Relaxed crystal structures

Ti4Nb11Cu (P-43m), relaxed in r2SCAN:
{"group": "P-43m", "cell": {"a": 6.526}, "sites": [["Cu", "1a", 0, 0, 0], ["Nb", "1b", 0.5, 0.5, 0.5], ["Nb", "3c", 0, 0.5, 0.5], ["Nb", "3d", 0.5, 0, 0], ["Ti", "4e", 0.2477, 0.2477, 0.2477], ["Nb", "4e", 0.7489, 0.7489, 0.7489]]}

TiNb16Cu (P-31m), relaxed in r2SCAN:
{"group": "P-31m", "cell": {"a": 8.121, "c": 5.56}, "sites": [["Cu", "1a", 0, 0, 0], ["Ti", "1b", 0, 0, 0.5], ["Nb", "2c", "1/3", "2/3", 0], ["Nb", "2d", "1/3", "2/3", 0.5], ["Nb", "6k", 0.3303, 0, 0.1693], ["Nb", "6k", 0.3308, 0, 0.6663]]}

TiNb11CuSn3 (Pmm2), relaxed in r2SCAN:
{"group": "Pmm2", "cell": {"a": 5.23, "b": 5.266, "c": 10.518}, "sites": [["Cu", "1a", 0, 0, 0], ["Sn", "1a", 0, 0, 0.4988], ["Sn", "1d", 0.5, 0.5, 0.2533], ["Sn", "1d", 0.5, 0.5, 0.7525], ["Nb", "2e", 0.2476, 0, 0.2402], ["Nb", "2e", 0.2487, 0, 0.7579], ["Nb", "2h", 0.5, 0.241, 0.0022], ["Nb", "2h", 0.5, 0.2575, 0.5035], ["Nb", "1b", 0, 0.5, 0.1176], ["Ti", "1b", 0, 0.5, 0.3716], ["Nb", "1b", 0, 0.5, 0.6304], ["Nb", "1b", 0, 0.5, 0.884]]}

TiNb4Cu (P4/nmm), relaxed in r2SCAN:
{"group": "P4/nmm", "origin": 2, "cell": {"a": 3.26, "c": 18.975}, "sites": [["Cu", "2c", 0.25, 0.25, 0.033], ["Ti", "2c", 0.25, 0.25, 0.8944], ["Nb", "2c", 0.25, 0.25, 0.1927], ["Nb", "2c", 0.25, 0.25, 0.7223], ["Nb", "2c", 0.25, 0.25, 0.3669], ["Nb", "2c", 0.25, 0.25, 0.5438]]}

Ti2Nb12Cu (I4/mmm), relaxed in r2SCAN:
{"group": "I4/mmm", "cell": {"a": 3.281, "c": 48.616}, "sites": [["Cu", "2a", 0, 0, 0], ["Ti", "4e", 0, 0, 0.4699], ["Nb", "4e", 0, 0, 0.0624], ["Nb", "4e", 0, 0, 0.4044], ["Nb", "4e", 0, 0, 0.1302], ["Nb", "4e", 0, 0, 0.3356], ["Nb", "4e", 0, 0, 0.1986], ["Nb", "4e", 0, 0, 0.2671]]}

Ti2Nb8Cu (I4/mmm), relaxed in r2SCAN:
{"group": "I4/mmm", "cell": {"a": 3.271, "c": 35.449}, "sites": [["Cu", "2a", 0, 0, 0], ["Ti", "4e", 0, 0, 0.4585], ["Nb", "4e", 0, 0, 0.0861], ["Nb", "4e", 0, 0, 0.3684], ["Nb", "4e", 0, 0, 0.1793], ["Nb", "4e", 0, 0, 0.2733]]}

TiNb10Cu (P4mm), relaxed in r2SCAN:
{"group": "P4mm", "cell": {"a": 3.294, "c": 19.251}, "sites": [["Cu", "1a", 0, 0, 0], ["Ti", "1b", 0.5, 0.5, 0.0741], ["Nb", "1a", 0, 0, 0.1563], ["Nb", "1b", 0.5, 0.5, 0.2389], ["Nb", "1a", 0, 0, 0.3263], ["Nb", "1b", 0.5, 0.5, 0.4123], ["Nb", "1a", 0, 0, 0.4984], ["Nb", "1b", 0.5, 0.5, 0.5849], ["Nb", "1a", 0, 0, 0.6698], ["Nb", "1b", 0.5, 0.5, 0.7579], ["Nb", "1a", 0, 0, 0.8418], ["Nb", "1b", 0.5, 0.5, 0.9235]]}

TiNb10Cu (P4/nmm), relaxed in r2SCAN:
{"group": "P4/nmm", "origin": 2, "cell": {"a": 3.28, "c": 38.803}, "sites": [["Cu", "2c", 0.25, 0.25, 0.0161], ["Ti", "2c", 0.25, 0.25, 0.9485], ["Nb", "2c", 0.25, 0.25, 0.0936], ["Nb", "2c", 0.25, 0.25, 0.865], ["Nb", "2c", 0.25, 0.25, 0.1784], ["Nb", "2c", 0.25, 0.25, 0.7786], ["Nb", "2c", 0.25, 0.25, 0.264], ["Nb", "2c", 0.25, 0.25, 0.693], ["Nb", "2c", 0.25, 0.25, 0.35], ["Nb", "2c", 0.25, 0.25, 0.6072], ["Nb", "2c", 0.25, 0.25, 0.4358], ["Nb", "2c", 0.25, 0.25, 0.5214]]}

TiNb10Cu (P3m1), relaxed in r2SCAN:
{"group": "P3m1", "cell": {"a": 4.582, "c": 11.483}, "sites": [["Cu", "1a", 0, 0, 0.015], ["Nb", "1a", 0, 0, 0.2561], ["Nb", "1a", 0, 0, 0.514], ["Nb", "1a", 0, 0, 0.7733], ["Ti", "1b", "1/3", "2/3", 0.0922], ["Nb", "1b", "1/3", "2/3", 0.3457], ["Nb", "1b", "1/3", "2/3", 0.6044], ["Nb", "1b", "1/3", "2/3", 0.8537], ["Nb", "1c", "2/3", "1/3", 0.1784], ["Nb", "1c", "2/3", "1/3", 0.4269], ["Nb", "1c", "2/3", "1/3", 0.6844], ["Nb", "1c", "2/3", "1/3", 0.9361]]}
